Relaxed structures from a DFT study of these cases:
- the reaction Zn* + 2 F* → Zn vacancy + ZnF2(g) at a top Zn atom (originally bonded to 4 F and 1 O) on fluorinated wurtzite ZnO(10-10), with 11.9 F per nm²
- the reaction Zn* + 2 F* + 2 H(Me2amd)(g) → Zn vacancy + Zn(Me2amd)2(g) + 2 HF(g) (Me2amd = N,N'-dimethylacetamidinate) at a top Zn atom (originally bonded to 4 F and 1 O) on fluorinated wurtzite ZnO(10-10), with 11.9 F per nm²
- the reaction Zn(Me2amd)2* → Zn vacancy + Zn(Me2amd)2(g) (Me2amd = N,N'-dimethylacetamidinate) at a top Zn atom (originally bonded to 4 F and 1 O) on fluorinated wurtzite ZnO(10-10), with 11.9 F per nm²
- the reaction Zn(Me2amd)* + F* + H(Me2amd)(g) → Zn(Me2amd)2* + HF(g) (Me2amd = N,N'-dimethylacetamidinate) at a top Zn atom (originally bonded to 4 F and 1 O) on fluorinated wurtzite ZnO(10-10), with 11.9 F per nm²
- a top Zn atom (originally bonded to 4 F and 1 O) carrying 1 Me2amd (the surface has 1 F fewer; Me2amd = N,N'-dimethylacetamidinate) on fluorinated wurtzite ZnO(10-10), with 11.9 F per nm²
- a top Zn atom (originally bonded to 4 F and 1 O) carrying 2 Me2amd (the surface has 2 F fewer; Me2amd = N,N'-dimethylacetamidinate) on fluorinated wurtzite ZnO(10-10), with 11.9 F per nm²

They can include metastable forms and reference structures, such as a clean host or a free molecule. Learned potentials proposed many of the starting structures, and made any amorphous part.

A slab (C8F30H18N4O48Zn64), relaxed in r2SCAN+rVV10 with the first 72 atoms held:
172
Lattice="12.232 0 0 -5.4269 10.9622 0 0 0 32.5" pbc="T T F"
F 7.604 2.604 6
F 3.189 5.344 6
F -1.225 8.085 6
F 6.592 10.825 6
F 5.708 0.108 6.566
F 1.293 2.848 6.566
F 9.11 5.589 6.566
F 4.696 8.329 6.566
Zn 0.763 1.065 7.164
Zn 8.58 3.806 7.164
Zn 4.166 6.546 7.164
Zn -0.249 9.287 7.164
Zn 6.806 1.475 7.353
Zn 2.391 4.216 7.353
Zn -2.023 6.957 7.353
Zn 5.794 9.697 7.353
O 2.419 0.333 7.753
O 10.237 3.073 7.753
O 5.822 5.814 7.753
O 1.407 8.554 7.753
F 8.484 0.379 7.923
F 4.069 3.119 7.923
F -0.345 5.86 7.923
F 7.472 8.6 7.923
O 11.643 0.29 8.563
Zn 10.093 1.431 8.645
O 7.228 3.031 8.563
Zn 5.678 4.171 8.645
O 2.813 5.771 8.563
Zn 1.264 6.912 8.645
O -1.601 8.512 8.563
Zn -3.151 9.652 8.645
Zn 3.641 1.34 8.679
Zn -0.774 4.081 8.679
Zn 7.043 6.822 8.679
Zn 2.629 9.562 8.679
F 5.519 0.695 8.988
F 1.105 3.436 8.988
F 8.922 6.176 8.988
F 4.507 8.917 8.988
Zn 12.2 0.006 10.413
Zn 7.785 2.747 10.413
Zn 3.371 5.487 10.413
Zn -1.044 8.228 10.413
O 9.46 1.704 10.505
O 5.045 4.444 10.505
O 0.63 7.185 10.505
O -3.784 9.925 10.505
O 3.331 1.725 10.573
O -1.083 4.466 10.573
O 6.734 7.206 10.573
O 2.319 9.947 10.573
Zn 6.114 0.017 10.766
Zn 1.699 2.757 10.766
Zn -2.716 5.498 10.766
Zn 5.102 8.238 10.766
Zn 9.171 0.023 11.44
Zn 10.832 2.724 11.447
Zn 4.756 2.763 11.44
Zn 0.342 5.504 11.44
Zn 6.417 5.465 11.447
Zn -4.073 8.244 11.44
Zn 2.002 8.205 11.447
Zn -2.412 10.946 11.447
O 0.27 1.677 11.48
O 6.446 1.766 11.519
O 8.087 4.417 11.48
O 2.031 4.507 11.519
O -2.384 7.247 11.519
O 3.673 7.158 11.48
O -0.742 9.898 11.48
O 5.433 9.988 11.519
O 2.475 0.29 13.337
O 8.657 0.396 13.297
Zn 0.797 1.338 13.347
O 4.233 3.132 13.307
Zn 8.618 4.049 13.335
O 5.905 5.776 13.338
O -0.168 5.851 13.339
Zn 4.223 6.805 13.322
O 1.459 8.501 13.338
O 7.671 8.602 13.316
Zn 6.973 1.399 13.379
O 10.313 3.047 13.359
Zn 2.547 4.155 13.384
Zn -1.825 6.91 13.382
Zn -0.217 9.545 13.357
Zn 5.996 9.629 13.369
Zn 7.353 6.844 14.046
Zn 2.903 9.59 13.997
Zn 3.898 1.381 14.054
Zn -0.522 4.135 14.149
O 5.535 0.345 14.214
O 1.117 3.083 14.214
O 8.984 5.793 14.196
O 4.542 8.563 14.178
O 11.653 0.348 14.302
O 7.266 3.067 14.334
O 2.854 5.845 14.287
Zn 9.981 1.378 14.412
Zn 5.59 4.101 14.386
O -1.522 8.543 14.388
Zn -3.199 9.573 14.414
Zn 1.161 6.847 14.456
F 6.689 7.467 15.82
F 2.28 10.269 15.754
F 3.299 1.998 15.852
Zn 0.055 0.094 16.146
Zn 1.408 2.75 16.13
F -1.103 4.705 16.052
Zn 9.235 5.428 16.091
Zn 3.503 5.567 16.12
Zn 4.803 8.152 16.055
Zn 0.41 10.906 16.108
Zn 7.868 2.807 16.199
O 5.038 4.399 16.232
O -3.828 9.92 16.225
O 9.408 1.649 16.27
O 0.634 7.084 16.323
Zn -0.928 8.228 16.322
F -2.73 7.306 16.648
F 1.963 4.499 16.689
F 5.306 9.903 16.785
F 6.253 1.739 16.885
O 0.197 1.724 17.046
O 7.996 4.474 17.061
O 3.656 7.169 17.099
O -0.831 9.952 17.07
Zn 9.036 0.024 17.352
Zn 4.586 2.856 17.427
Zn 7.924 8.385 17.407
Zn 6.329 5.238 17.587
Zn -2.494 10.719 17.575
Zn 10.749 2.352 17.676
Zn 0.059 5.645 17.687
Zn 1.962 7.85 17.662
F 2.453 9.741 18.159
F 3.505 1.504 18.293
F 6.88 6.999 18.269
H -2.807 6.041 18.719
F 10.047 0.805 18.769
F 5.375 4.014 18.796
F -3.532 9.568 18.782
N -0.924 6.945 18.888
N 0.586 4.31 19.034
H 2.589 4.903 18.989
N -1.606 3.662 19.102
H 8.561 3.687 19.317
C -2.277 6.714 19.387
N 1.229 7.55 19.441
H -2.849 7.64 19.485
H 2.342 3.275 19.63
C 1.929 4.29 19.6
C -0.414 3.782 19.713
C -0.064 7.505 19.739
C 9.433 3.46 19.931
H 3.192 7.706 20.113
H 9.338 2.432 20.29
H -2.268 6.229 20.368
C 2.19 7.959 20.463
H 1.959 4.704 20.613
H 2.176 9.037 20.647
H 9.417 4.138 20.788
H -1.528 8.523 20.919
C -0.204 3.321 21.128
C -0.556 8.049 21.052
H 0.662 2.658 21.164
H 2.027 7.432 21.407
H -1.065 2.787 21.514
H 0.136 8.775 21.467
H 0.019 4.166 21.786
H -0.686 7.243 21.781

A slab (C8F30H18N4O48Zn64), relaxed in r2SCAN+rVV10 with the first 72 atoms held:
172
Lattice="12.232 0 0 -5.4269 10.9622 0 0 0 32.5" pbc="T T F"
F 7.604 2.604 6
F 3.189 5.344 6
F -1.225 8.085 6
F 6.592 10.825 6
F 5.708 0.108 6.566
F 1.293 2.848 6.566
F 9.11 5.589 6.566
F 4.696 8.329 6.566
Zn 0.763 1.065 7.164
Zn 8.58 3.806 7.164
Zn 4.166 6.546 7.164
Zn -0.249 9.287 7.164
Zn 6.806 1.475 7.353
Zn 2.391 4.216 7.353
Zn -2.023 6.957 7.353
Zn 5.794 9.697 7.353
O 2.419 0.333 7.753
O 10.237 3.073 7.753
O 5.822 5.814 7.753
O 1.407 8.554 7.753
F 8.484 0.379 7.923
F 4.069 3.119 7.923
F -0.345 5.86 7.923
F 7.472 8.6 7.923
O 11.643 0.29 8.563
Zn 10.093 1.431 8.645
O 7.228 3.031 8.563
Zn 5.678 4.171 8.645
O 2.813 5.771 8.563
Zn 1.264 6.912 8.645
O -1.601 8.512 8.563
Zn -3.151 9.652 8.645
Zn 3.641 1.34 8.679
Zn -0.774 4.081 8.679
Zn 7.043 6.822 8.679
Zn 2.629 9.562 8.679
F 5.519 0.695 8.988
F 1.105 3.436 8.988
F 8.922 6.176 8.988
F 4.507 8.917 8.988
Zn 12.2 0.006 10.413
Zn 7.785 2.747 10.413
Zn 3.371 5.487 10.413
Zn -1.044 8.228 10.413
O 9.46 1.704 10.505
O 5.045 4.444 10.505
O 0.63 7.185 10.505
O -3.784 9.925 10.505
O 3.331 1.725 10.573
O -1.083 4.466 10.573
O 6.734 7.206 10.573
O 2.319 9.947 10.573
Zn 6.114 0.017 10.766
Zn 1.699 2.757 10.766
Zn -2.716 5.498 10.766
Zn 5.102 8.238 10.766
Zn 9.171 0.023 11.44
Zn 10.832 2.724 11.447
Zn 4.756 2.763 11.44
Zn 0.342 5.504 11.44
Zn 6.417 5.465 11.447
Zn -4.073 8.244 11.44
Zn 2.002 8.205 11.447
Zn -2.412 10.946 11.447
O 0.27 1.677 11.48
O 6.446 1.766 11.519
O 8.087 4.417 11.48
O 2.031 4.507 11.519
O -2.384 7.247 11.519
O 3.673 7.158 11.48
O -0.742 9.898 11.48
O 5.433 9.988 11.519
O 2.478 0.301 13.328
O 8.641 0.404 13.287
Zn 0.788 1.314 13.327
O 4.237 3.145 13.31
O 10.298 3.051 13.329
O -0.165 5.857 13.347
Zn 4.239 6.795 13.327
O 1.454 8.499 13.342
O 7.657 8.547 13.329
Zn -0.197 9.571 13.332
Zn 6.966 1.423 13.378
Zn 8.626 4.11 13.376
Zn 2.555 4.171 13.379
O 5.94 5.797 13.358
Zn -1.868 6.86 13.399
Zn 6 9.595 13.367
Zn 3.902 1.39 14.043
Zn 2.895 9.599 13.976
Zn -0.531 4.125 14.112
O 5.536 0.355 14.224
O 1.12 3.069 14.159
Zn 7.431 6.788 14.156
O 4.52 8.568 14.166
O 11.641 0.335 14.29
O 7.246 3.091 14.319
O 2.855 5.85 14.314
O -1.556 8.575 14.274
Zn 9.979 1.388 14.363
Zn 5.576 4.131 14.402
O 9.054 5.748 14.376
Zn -3.241 9.584 14.378
Zn 1.16 6.851 14.462
F 2.285 10.29 15.741
F 3.307 2.012 15.848
F 6.624 7.517 15.845
Zn 1.391 2.681 16.033
F -0.996 4.445 16.049
Zn 4.732 8.171 16.043
Zn 0.006 0.11 16.141
Zn -0.963 8.33 16.122
Zn 0.413 10.945 16.126
O 9.44 1.698 16.222
Zn 7.901 2.866 16.153
Zn 3.432 5.569 16.186
O -3.845 9.977 16.186
O 5.001 4.439 16.253
O 0.563 7.16 16.331
Zn 9.495 5.459 16.494
F -2.794 7.446 16.492
F 1.815 4.484 16.639
F 5.251 9.925 16.787
F 6.278 1.77 16.877
O 0.256 1.705 17.1
O 8.013 4.481 17.073
O 3.539 7.227 17.074
O -0.847 9.966 17.053
Zn 8.984 0.081 17.296
Zn 4.611 2.872 17.433
Zn 7.882 8.44 17.359
Zn -2.523 10.755 17.543
Zn 10.773 2.393 17.606
Zn 6.36 5.238 17.587
Zn 0.23 5.666 17.623
Zn 1.908 7.973 17.722
F 2.33 9.873 18.155
F 3.549 1.506 18.288
F 6.956 6.995 18.281
H -1.446 7.889 18.378
N -1.65 5.783 18.463
F 9.965 0.885 18.705
F -3.587 9.617 18.746
F 5.374 4.047 18.813
H 1.546 3.288 18.886
C -1.889 7.129 19.017
H -2.95 7.355 19.134
N -1.421 3.571 19.175
N 1.38 5.347 19.198
C -1.825 4.801 19.389
N 1.237 7.594 19.521
C 1.905 4.045 19.58
H 3.003 4.029 19.567
H 0.465 9.487 19.88
C 1.519 6.385 20.004
H -1.409 7.253 19.988
H -0.573 1.905 20.099
C -1.255 2.713 20.358
C 1.013 8.717 20.422
H 1.582 3.741 20.58
H 8.967 5.872 20.553
H 10.043 2.251 20.682
C -2.472 5.142 20.705
H 1.945 9.172 20.772
H -0.817 3.277 21.184
H 9.335 4.255 21.164
H 0.413 8.425 21.29
H -1.757 5.581 21.407
H 2.951 5.645 21.39
C 2.004 6.187 21.413
H 2.158 7.13 21.927
H 1.305 5.576 21.99

A slab (C8F30H18N4O48Zn64), relaxed in r2SCAN+rVV10 with the first 72 atoms held:
172
Lattice="12.232 0 0 -5.4269 10.9622 0 0 0 32.5" pbc="T T F"
F 7.604 2.604 6
F 3.189 5.344 6
F -1.225 8.085 6
F 6.592 10.825 6
F 5.708 0.108 6.566
F 1.293 2.848 6.566
F 9.11 5.589 6.566
F 4.696 8.329 6.566
Zn 0.763 1.065 7.164
Zn 8.58 3.806 7.164
Zn 4.166 6.546 7.164
Zn -0.249 9.287 7.164
Zn 6.806 1.475 7.353
Zn 2.391 4.216 7.353
Zn -2.023 6.957 7.353
Zn 5.794 9.697 7.353
O 2.419 0.333 7.753
O 10.237 3.073 7.753
O 5.822 5.814 7.753
O 1.407 8.554 7.753
F 8.484 0.379 7.923
F 4.069 3.119 7.923
F -0.345 5.86 7.923
F 7.472 8.6 7.923
O 11.643 0.29 8.563
Zn 10.093 1.431 8.645
O 7.228 3.031 8.563
Zn 5.678 4.171 8.645
O 2.813 5.771 8.563
Zn 1.264 6.912 8.645
O -1.601 8.512 8.563
Zn -3.151 9.652 8.645
Zn 3.641 1.34 8.679
Zn -0.774 4.081 8.679
Zn 7.043 6.822 8.679
Zn 2.629 9.562 8.679
F 5.519 0.695 8.988
F 1.105 3.436 8.988
F 8.922 6.176 8.988
F 4.507 8.917 8.988
Zn 12.2 0.006 10.413
Zn 7.785 2.747 10.413
Zn 3.371 5.487 10.413
Zn -1.044 8.228 10.413
O 9.46 1.704 10.505
O 5.045 4.444 10.505
O 0.63 7.185 10.505
O -3.784 9.925 10.505
O 3.331 1.725 10.573
O -1.083 4.466 10.573
O 6.734 7.206 10.573
O 2.319 9.947 10.573
Zn 6.114 0.017 10.766
Zn 1.699 2.757 10.766
Zn -2.716 5.498 10.766
Zn 5.102 8.238 10.766
Zn 9.171 0.023 11.44
Zn 10.832 2.724 11.447
Zn 4.756 2.763 11.44
Zn 0.342 5.504 11.44
Zn 6.417 5.465 11.447
Zn -4.073 8.244 11.44
Zn 2.002 8.205 11.447
Zn -2.412 10.946 11.447
O 0.27 1.677 11.48
O 6.446 1.766 11.519
O 8.087 4.417 11.48
O 2.031 4.507 11.519
O -2.384 7.247 11.519
O 3.673 7.158 11.48
O -0.742 9.898 11.48
O 5.433 9.988 11.519
O 2.49 0.29 13.335
O 8.639 0.392 13.293
Zn 0.81 1.326 13.335
O 4.245 3.143 13.309
O 10.294 3.05 13.322
Zn 8.612 4.074 13.348
O 5.891 5.792 13.343
O -0.155 5.852 13.347
Zn 4.194 6.812 13.347
O 7.668 8.593 13.313
Zn -0.196 9.538 13.344
Zn 6.971 1.423 13.384
Zn 2.565 4.177 13.381
Zn -1.826 6.887 13.377
O 1.464 8.474 13.353
Zn 5.99 9.609 13.361
Zn 3.92 1.382 14.031
Zn 2.882 9.596 14.022
Zn -0.512 4.111 14.103
Zn 7.337 6.847 14.077
O 5.546 0.336 14.209
O 1.142 3.077 14.184
O 8.975 5.81 14.228
O 4.531 8.576 14.188
O 11.657 0.336 14.274
O 7.244 3.096 14.34
Zn 9.993 1.375 14.353
Zn 5.562 4.135 14.418
O 2.854 5.831 14.356
O -1.515 8.536 14.36
Zn -3.191 9.563 14.386
Zn 1.154 6.834 14.52
F 3.364 2.016 15.837
F 6.663 7.526 15.839
F 2.27 10.242 15.791
F -1.175 4.482 15.945
Zn 0.073 0.058 16.102
Zn 1.456 2.709 16.07
Zn 9.325 5.442 16.129
Zn 4.773 8.229 16.082
Zn 0.41 10.909 16.108
O 9.464 1.705 16.2
Zn 7.895 2.834 16.181
Zn 3.452 5.606 16.236
Zn -0.899 8.232 16.248
O -3.801 9.898 16.196
O 5.024 4.454 16.279
O 0.621 7.07 16.401
F -2.679 7.314 16.706
F 1.959 4.419 16.836
F 6.279 1.745 16.851
F 5.303 9.969 16.857
O 0.269 1.671 17.004
O 8.094 4.46 17.105
O 3.568 7.279 17.083
O -0.826 9.935 17.073
Zn 9.095 0.194 17.402
Zn 4.623 2.856 17.434
Zn 7.936 8.384 17.396
Zn 10.832 2.515 17.483
Zn 6.407 5.197 17.587
Zn -2.501 10.723 17.556
Zn 1.935 8.034 17.727
Zn 0.406 5.608 17.93
F 2.574 9.907 18.233
F 3.513 1.508 18.275
F 6.925 6.968 18.273
N -0.675 3.863 18.739
F 9.89 1.276 18.779
F 5.548 3.909 18.8
F -3.584 9.609 18.761
N -1.397 5.983 18.904
H -1.836 8.01 19.079
H 2.608 3.937 19.192
H 0.709 2.397 19.332
C -1.578 4.763 19.287
H -3.24 6.95 19.334
N 1.783 5.841 19.366
C -2.164 7.061 19.495
N 1.084 7.985 19.495
H 0.137 9.825 19.511
C -0.065 3.008 19.792
C 2.688 4.81 19.839
H 3.73 5.146 19.818
H 8.686 4.879 20.096
C 1.567 6.919 20.116
H 9.43 3.267 20.203
C 0.635 9.163 20.219
H -0.791 2.335 20.255
C 9.616 4.337 20.274
H 0.388 3.632 20.567
H -1.999 7.102 20.577
H 1.465 9.721 20.662
H 2.469 4.468 20.857
H -0.084 8.909 21.004
H 9.941 4.572 21.293
C 1.89 6.912 21.582
H 2.967 6.782 21.714
H 1.405 6.07 22.08
H 1.595 7.835 22.071

A slab (C8F30H18N4O48Zn64), relaxed in r2SCAN+rVV10 with the first 72 atoms held:
172
Lattice="12.232 0 0 -5.4269 10.9622 0 0 0 32.5" pbc="T T F"
F 7.604 2.604 6
F 3.189 5.344 6
F -1.225 8.085 6
F 6.592 10.825 6
F 5.708 0.108 6.566
F 1.293 2.848 6.566
F 9.11 5.589 6.566
F 4.696 8.329 6.566
Zn 0.763 1.065 7.164
Zn 8.58 3.806 7.164
Zn 4.166 6.546 7.164
Zn -0.249 9.287 7.164
Zn 6.806 1.475 7.353
Zn 2.391 4.216 7.353
Zn -2.023 6.957 7.353
Zn 5.794 9.697 7.353
O 2.419 0.333 7.753
O 10.237 3.073 7.753
O 5.822 5.814 7.753
O 1.407 8.554 7.753
F 8.484 0.379 7.923
F 4.069 3.119 7.923
F -0.345 5.86 7.923
F 7.472 8.6 7.923
O 11.643 0.29 8.563
Zn 10.093 1.431 8.645
O 7.228 3.031 8.563
Zn 5.678 4.171 8.645
O 2.813 5.771 8.563
Zn 1.264 6.912 8.645
O -1.601 8.512 8.563
Zn -3.151 9.652 8.645
Zn 3.641 1.34 8.679
Zn -0.774 4.081 8.679
Zn 7.043 6.822 8.679
Zn 2.629 9.562 8.679
F 5.519 0.695 8.988
F 1.105 3.436 8.988
F 8.922 6.176 8.988
F 4.507 8.917 8.988
Zn 12.2 0.006 10.413
Zn 7.785 2.747 10.413
Zn 3.371 5.487 10.413
Zn -1.044 8.228 10.413
O 9.46 1.704 10.505
O 5.045 4.444 10.505
O 0.63 7.185 10.505
O -3.784 9.925 10.505
O 3.331 1.725 10.573
O -1.083 4.466 10.573
O 6.734 7.206 10.573
O 2.319 9.947 10.573
Zn 6.114 0.017 10.766
Zn 1.699 2.757 10.766
Zn -2.716 5.498 10.766
Zn 5.102 8.238 10.766
Zn 9.171 0.023 11.44
Zn 10.832 2.724 11.447
Zn 4.756 2.763 11.44
Zn 0.342 5.504 11.44
Zn 6.417 5.465 11.447
Zn -4.073 8.244 11.44
Zn 2.002 8.205 11.447
Zn -2.412 10.946 11.447
O 0.27 1.677 11.48
O 6.446 1.766 11.519
O 8.087 4.417 11.48
O 2.031 4.507 11.519
O -2.384 7.247 11.519
O 3.673 7.158 11.48
O -0.742 9.898 11.48
O 5.433 9.988 11.519
O 8.68 0.397 13.316
O 10.33 3.034 13.33
O 4.217 3.086 13.327
Zn 8.646 4.047 13.315
O -0.177 5.85 13.34
O 5.874 5.771 13.312
Zn 4.215 6.822 13.347
O 1.501 8.582 13.323
O 7.631 8.565 13.312
Zn -0.198 9.596 13.346
O 2.486 0.285 13.357
Zn 0.809 1.334 13.355
Zn 6.984 1.387 13.366
Zn 2.562 4.128 13.39
Zn -1.846 6.905 13.369
Zn 5.975 9.636 13.372
Zn -0.488 4.095 14.122
Zn 7.33 6.809 14.058
O 5.543 0.357 14.239
Zn 3.879 1.372 14.186
O 8.987 5.795 14.174
Zn 1.224 6.874 14.22
O 4.564 8.555 14.212
Zn 2.916 9.653 14.208
O 1.154 3.058 14.278
O 7.247 3.091 14.253
O 2.839 5.821 14.327
O -1.553 8.577 14.314
O 11.7 0.329 14.353
Zn 10.028 1.376 14.414
Zn 5.569 4.11 14.368
Zn -3.282 9.577 14.402
F -1.121 4.445 15.949
F 6.611 7.144 15.881
F 3.269 1.901 16.013
Zn 9.374 5.343 16.036
O 2.412 10.103 16.02
Zn 7.903 2.85 16.073
F 0.714 7.462 16.107
Zn 4.91 8.164 16.087
Zn 0.646 10.927 16.094
Zn 0.118 0.001 16.201
O 9.466 1.742 16.246
Zn 1.399 2.75 16.207
O 5.049 4.469 16.203
Zn 3.434 5.559 16.211
Zn -1.095 8.457 16.189
O -3.89 9.705 16.235
F -2.444 7.141 16.696
F 6.351 1.812 16.776
F 5.294 9.925 16.92
F 2.148 4.32 16.993
O 8.048 4.483 16.986
O 3.599 7.238 17.042
O 0.103 1.69 17.079
O -0.541 9.93 17.146
Zn 2.191 8.485 17.159
Zn 8.986 0.09 17.346
Zn 4.753 2.989 17.449
Zn 6.432 5.375 17.466
Zn -4.014 8.304 17.515
Zn 10.601 2.541 17.708
Zn -1.925 10.666 18.162
F 7.07 7.046 18.348
F 4.308 1.515 18.514
F 2.514 9.714 18.587
H 7.945 2.569 18.704
H -2.103 5.965 18.7
F 5.522 4.247 18.777
F -2.647 8.859 18.753
N -1.196 4.029 18.933
N 9.514 1.201 19.016
H 9.037 4.633 19.028
F 2.004 0.388 19.064
Zn 0.401 1.439 19.062
C -2.213 5.031 19.263
C 0.027 4.234 19.429
H 2.794 4.169 19.386
H 1.441 5.821 19.435
C 8.268 1.86 19.466
H -0.238 6.382 19.54
H 7.45 1.156 19.635
N 0.886 3.235 19.557
N 11.39 0.125 19.81
C 10.11 0.38 19.931
C 0.457 5.611 19.859
C 2.236 3.492 20.042
H 2.783 2.552 20.079
H -4.649 9.839 20.209
H -2.192 5.286 20.327
H 8.435 2.437 20.38
H 6.014 9.061 20.438
C 6.569 9.992 20.573
H 2.921 10.383 20.666
H 0.564 5.669 20.946
H 2.232 3.93 21.046
C 3.86 10.778 21.049
H 4.384 10 21.592
H 6.628 10.218 21.642
H 9.053 0.622 21.749

A slab (C8F30H18N4O48Zn64), relaxed in r2SCAN+rVV10 with the first 72 atoms held:
172
Lattice="12.232 0 0 -5.4269 10.9622 0 0 0 32.5" pbc="T T F"
F 7.604 2.604 6
F 3.189 5.344 6
F -1.225 8.085 6
F 6.592 10.825 6
F 5.708 0.108 6.566
F 1.293 2.848 6.566
F 9.11 5.589 6.566
F 4.696 8.329 6.566
Zn 0.763 1.065 7.164
Zn 8.58 3.806 7.164
Zn 4.166 6.546 7.164
Zn -0.249 9.287 7.164
Zn 6.806 1.475 7.353
Zn 2.391 4.216 7.353
Zn -2.023 6.957 7.353
Zn 5.794 9.697 7.353
O 2.419 0.333 7.753
O 10.237 3.073 7.753
O 5.822 5.814 7.753
O 1.407 8.554 7.753
F 8.484 0.379 7.923
F 4.069 3.119 7.923
F -0.345 5.86 7.923
F 7.472 8.6 7.923
O 11.643 0.29 8.563
Zn 10.093 1.431 8.645
O 7.228 3.031 8.563
Zn 5.678 4.171 8.645
O 2.813 5.771 8.563
Zn 1.264 6.912 8.645
O -1.601 8.512 8.563
Zn -3.151 9.652 8.645
Zn 3.641 1.34 8.679
Zn -0.774 4.081 8.679
Zn 7.043 6.822 8.679
Zn 2.629 9.562 8.679
F 5.519 0.695 8.988
F 1.105 3.436 8.988
F 8.922 6.176 8.988
F 4.507 8.917 8.988
Zn 12.2 0.006 10.413
Zn 7.785 2.747 10.413
Zn 3.371 5.487 10.413
Zn -1.044 8.228 10.413
O 9.46 1.704 10.505
O 5.045 4.444 10.505
O 0.63 7.185 10.505
O -3.784 9.925 10.505
O 3.331 1.725 10.573
O -1.083 4.466 10.573
O 6.734 7.206 10.573
O 2.319 9.947 10.573
Zn 6.114 0.017 10.766
Zn 1.699 2.757 10.766
Zn -2.716 5.498 10.766
Zn 5.102 8.238 10.766
Zn 9.171 0.023 11.44
Zn 10.832 2.724 11.447
Zn 4.756 2.763 11.44
Zn 0.342 5.504 11.44
Zn 6.417 5.465 11.447
Zn -4.073 8.244 11.44
Zn 2.002 8.205 11.447
Zn -2.412 10.946 11.447
O 0.27 1.677 11.48
O 6.446 1.766 11.519
O 8.087 4.417 11.48
O 2.031 4.507 11.519
O -2.384 7.247 11.519
O 3.673 7.158 11.48
O -0.742 9.898 11.48
O 5.433 9.988 11.519
O 2.528 0.279 13.319
O 4.21 3.08 13.336
O 10.283 3.08 13.302
Zn 8.598 4.093 13.343
O -0.246 5.84 13.281
O 5.881 5.76 13.328
Zn 4.229 6.82 13.335
O 1.502 8.581 13.303
O 7.642 8.587 13.334
O 8.684 0.375 13.354
Zn 0.886 1.355 13.351
Zn 7.001 1.419 13.362
Zn 2.556 4.1 13.391
Zn -1.877 6.94 13.392
Zn -0.239 9.539 13.364
Zn 5.959 9.629 13.37
Zn -0.557 4.132 14.12
Zn 1.212 6.83 14.052
Zn 7.303 6.829 14.055
O 5.637 0.283 14.152
Zn 3.962 1.338 14.232
O 8.964 5.827 14.25
O 4.507 8.578 14.208
O 11.709 0.36 14.289
Zn 10.044 1.419 14.344
O 1.084 3.115 14.29
O 7.255 3.099 14.328
O 2.837 5.819 14.303
Zn 2.816 9.667 14.278
Zn 5.534 4.081 14.45
O -1.538 8.534 14.422
Zn -3.199 9.593 14.386
F 2.57 1.327 15.758
F 5.022 2.128 15.891
F 0.627 7.229 15.874
F 6.595 7.369 15.883
F -1.093 4.525 15.984
Zn 0.055 0.026 16.099
Zn 5.992 0.152 16.106
Zn 7.907 2.892 16.149
Zn 9.404 5.425 16.107
Zn 4.732 8.228 16.083
O 9.588 1.857 16.19
Zn 1.253 2.775 16.211
O 5.064 4.775 16.222
Zn 3.377 5.72 16.18
O -3.875 9.78 16.243
O 2.308 9.962 16.185
Zn -0.934 8.408 16.394
F -2.527 7.255 16.9
F 5.278 9.955 16.863
O -0.884 10.205 16.855
F 2.405 4.14 16.968
Zn 8.865 0.261 17.115
O 8.088 4.526 17.07
F 7.056 1.433 17.233
O 0.171 1.574 17.204
O 3.512 7.328 17.171
Zn 1.902 8.304 17.2
Zn 7.949 8.26 17.214
Zn 2.97 0.084 17.363
Zn 4.428 3.253 17.412
Zn 6.436 5.341 17.521
Zn 10.691 2.397 17.789
F 3.448 1.843 18.221
F 0.349 8.115 18.203
H -1.194 5.848 18.391
F 7.099 7.058 18.367
H 9.564 4.887 18.641
F 5.451 4.191 18.79
N 9.547 0.956 18.898
F -3.603 10.604 18.878
H 8.212 2.589 19.026
N -0.911 3.821 19
C -1.661 5.075 19.012
Zn 0.423 1.005 19.116
C 8.522 1.74 19.635
H 0.532 5.941 19.579
C 4.598 10.843 19.627
C 0.234 3.805 19.689
H 3.852 8.857 19.794
N 5.872 10.664 19.756
H 7.619 1.172 19.872
N 0.894 2.678 19.926
H 6.089 8.555 19.857
H 2.591 10.099 19.916
H -1.76 5.484 20.022
H 2.925 3.26 20.248
C 0.783 5.102 20.226
C 3.616 9.851 20.187
H 1.865 5.051 20.322
C 6.351 9.453 20.423
H 7.434 9.497 20.495
H 8.96 2.129 20.559
C 2.115 2.703 20.726
H 2.473 1.681 20.843
H 0.372 5.314 21.217
H 3.681 9.783 21.275
H 5.932 9.362 21.428
H 1.939 3.121 21.722
